Relaxed structures: Ia-3d Y3Al5O12(110) on Fm-3m PbS(110)

1 cell of Y3Al5O12(110) on 4 of PbS(110), with [1-11] along [1-1-1]; the film is strained by −0.8% and −0.8% in the plane and +0.6% along its normal. The learned potential PET-MAD placed the film on the substrate, for up to three pairs of terminations. DFT then relaxed up to 6 Å on each side of the interface, with the rest of the substrate held and the rest of the film rigid, and the same atoms of each slab alone.

The strained slab of Ia-3d Y3Al5O12(110) alone (50 Al, 120 O and 30 Y atoms), relaxed in r2SCAN+rVV10:
200
Lattice="8.4066 5.9444 0 -8.4066 5.9444 0 0 0 35.84" pbc="T T F"
O 4.254 5.905 7.029
Y 3.013 4.24 7.742
Al 3.198 7.095 7.713
O 1.823 6.037 7.845
O -0.279 0.626 8.036
O -2.547 2.166 8.071
O -2.099 9.286 8.343
O -0.634 5.111 8.374
Y 6.136 5.919 8.387
Y -0.55 2.747 8.58
O 3.229 8.427 8.719
Al -0.463 8.945 8.711
Al -2.177 5.618 8.817
O 0.794 10.066 8.841
O -3.557 4.655 8.868
O 1.51 3.821 9.211
O -6.138 6.853 9.176
O 4.343 4.494 9.395
Al 0.798 5.741 9.43
Al -3.509 2.873 9.473
Al -7.7 5.912 9.458
O 0.094 7.54 9.553
O -2.649 7.037 9.667
Al -3.216 8.801 9.765
O 5.118 6.951 10.222
O 7.418 5.365 10.349
O 0.29 1.695 10.377
Al 1.889 2.464 10.39
O -1.853 3.246 10.38
Y -4.625 5.848 10.443
O 2.293 6.268 10.477
Y 1.839 8.818 10.515
Al 3.96 5.729 10.633
O -4.73 8.257 10.587
O -4.458 3.427 11.051
O -6.718 5.148 11.066
O -0.066 5.395 11.125
O -2.46 9.114 11.321
Y -1.417 1.307 11.682
Al -1.316 4.269 11.689
Al -1.213 10.259 11.722
Y -1.299 7.226 11.78
O -2.57 5.408 12.115
O 0.012 9.074 12.096
O 1.773 3.279 12.153
O 4.003 5.123 12.269
Al -6.583 5.738 12.719
Y 1.827 5.699 12.675
O -4.937 6.354 12.737
O 2.28 8.067 12.735
Al 3.907 8.73 12.696
Y 3.88 2.758 12.758
O -0.912 3.152 12.973
O 6.684 5.389 12.993
O 0.597 0.986 13.125
O 5.123 7.511 13.097
O 0.095 6.933 13.617
O -2.73 7.5 13.619
Al 0.784 2.76 13.784
Al -3.419 5.731 13.784
Al 4.987 5.731 13.784
Al 0.783 8.703 13.784
O 1.473 10.473 13.95
O -4.11 3.962 13.951
O 4.81 3.965 14.479
O 0.962 4.525 14.48
O 2.471 2.385 14.617
O 3.299 6.105 14.617
O -1.908 5.122 14.793
O -0.727 9.311 14.793
Y -0.266 11.674 14.85
Y -2.372 2.76 14.85
Al -0.262 5.733 14.855
Al -2.374 8.7 14.855
O -0.207 2.16 15.315
O 5.979 6.329 15.315
O -4.238 6.095 15.48
O 1.601 8.34 15.479
Y -5.52 4.245 15.914
Y 2.886 4.245 15.914
Al -5.52 7.218 15.915
Al 2.882 7.215 15.915
O -6.801 6.094 16.351
O 4.163 8.338 16.35
O -0.21 6.334 16.514
O -2.427 8.101 16.515
Al -0.264 2.756 16.974
O -1.913 3.364 17.036
Y -2.372 5.729 16.978
Al 6.035 5.733 16.975
Y -0.264 8.704 16.978
O -0.724 11.068 17.036
O 3.301 2.388 17.213
O 2.469 6.1 17.212
O 0.962 3.962 17.35
O 4.808 4.527 17.35
O -4.114 4.528 17.878
O 1.476 9.904 17.879
Al -3.42 2.758 18.045
Al -7.624 5.73 18.045
Al 0.784 5.73 18.046
Al -3.42 8.703 18.045
O 0.088 1.556 18.213
O 5.681 6.932 18.212
O -3.24 6.934 18.741
O 0.604 7.499 18.741
O -0.904 5.361 18.877
O -1.734 9.073 18.878
Y 1.832 2.756 19.112
Al -4.467 5.728 19.116
Y 3.939 5.732 19.112
O -6.116 6.336 19.054
O 3.479 8.095 19.053
Al 1.831 8.705 19.116
O 3.994 3.361 19.576
O 1.777 5.128 19.576
O -2.598 3.123 19.739
O -0.038 11.311 19.741
Y -1.319 1.273 20.176
Al -1.317 4.247 20.175
Y -1.318 7.218 20.176
Al -1.318 10.188 20.175
O -0.036 3.122 20.61
O 5.806 5.367 20.612
O -4.411 5.132 20.776
O 1.777 9.301 20.776
Y -6.575 5.732 21.239
Al 1.83 5.728 21.235
Al -4.467 8.706 21.235
Y 3.939 8.701 21.24
O 2.294 2.151 21.297
O 3.476 6.339 21.298
O -1.733 5.357 21.474
O -0.902 9.077 21.474
O 0.607 6.938 21.611
O -3.242 7.497 21.61
O 0.095 0.989 22.14
O 5.677 7.5 22.141
Al 0.783 2.759 22.306
Al -3.42 5.731 22.306
Al 4.987 5.731 22.307
Al 0.784 8.704 22.307
O 4.297 3.962 22.473
O 1.473 4.528 22.472
O -3.597 3.965 23.001
O 0.962 10.469 23.002
O -5.107 6.105 23.139
O 2.471 8.329 23.139
O -0.723 3.393 23.344
Y -2.353 8.653 23.335
Al -2.372 2.77 23.373
O 6.516 5.057 23.379
Y -0.258 5.716 23.418
Al -0.245 11.686 23.411
O -2.405 6.325 23.853
O -0.27 8.158 23.941
O 1.634 2.425 23.971
O 4.19 6.112 23.956
Y 2.923 4.246 24.354
Al -5.522 7.232 24.384
Al 2.929 7.241 24.43
Y -5.55 4.24 24.489
O 1.685 6.054 24.791
O -4.181 8.323 24.782
O -0.19 0.485 25.028
O -2.478 2.142 24.999
Y 5.982 5.866 25.451
Y -0.374 2.836 25.595
O -0.668 5.18 25.637
Al -2.357 5.743 25.565
O 3.28 8.342 25.719
Al -0.191 8.634 25.667
O -3.625 4.546 25.839
O -5.945 6.235 25.751
O 0.94 9.959 25.896
O -1.808 9.281 26.238
O 4.301 4.461 26.259
O 1.495 3.942 26.355
Al 1.081 5.791 26.507
Al -3.535 8.579 26.476
Al -7.6 5.771 26.609
Al -3.555 2.819 26.659
O -2.876 6.917 26.73
O 0.454 7.427 26.709
O -1.793 2.985 27.345
O 7.476 5.6 27.283
O 5.004 6.949 27.259
Al 1.982 2.674 27.41
O 0.594 1.668 27.471
Y -4.589 5.652 27.627
Al 4.063 5.488 27.723
O -4.831 8.182 27.729
O 2.375 5.937 27.808
Y 1.714 8.905 27.926
O -6.619 5.22 28.033
Al -1.502 10.032 28.049
O -4.473 3.504 28.106
Y -1.579 1.282 28.458
O 5.409 4.802 28.718
O -0.236 9.216 28.807
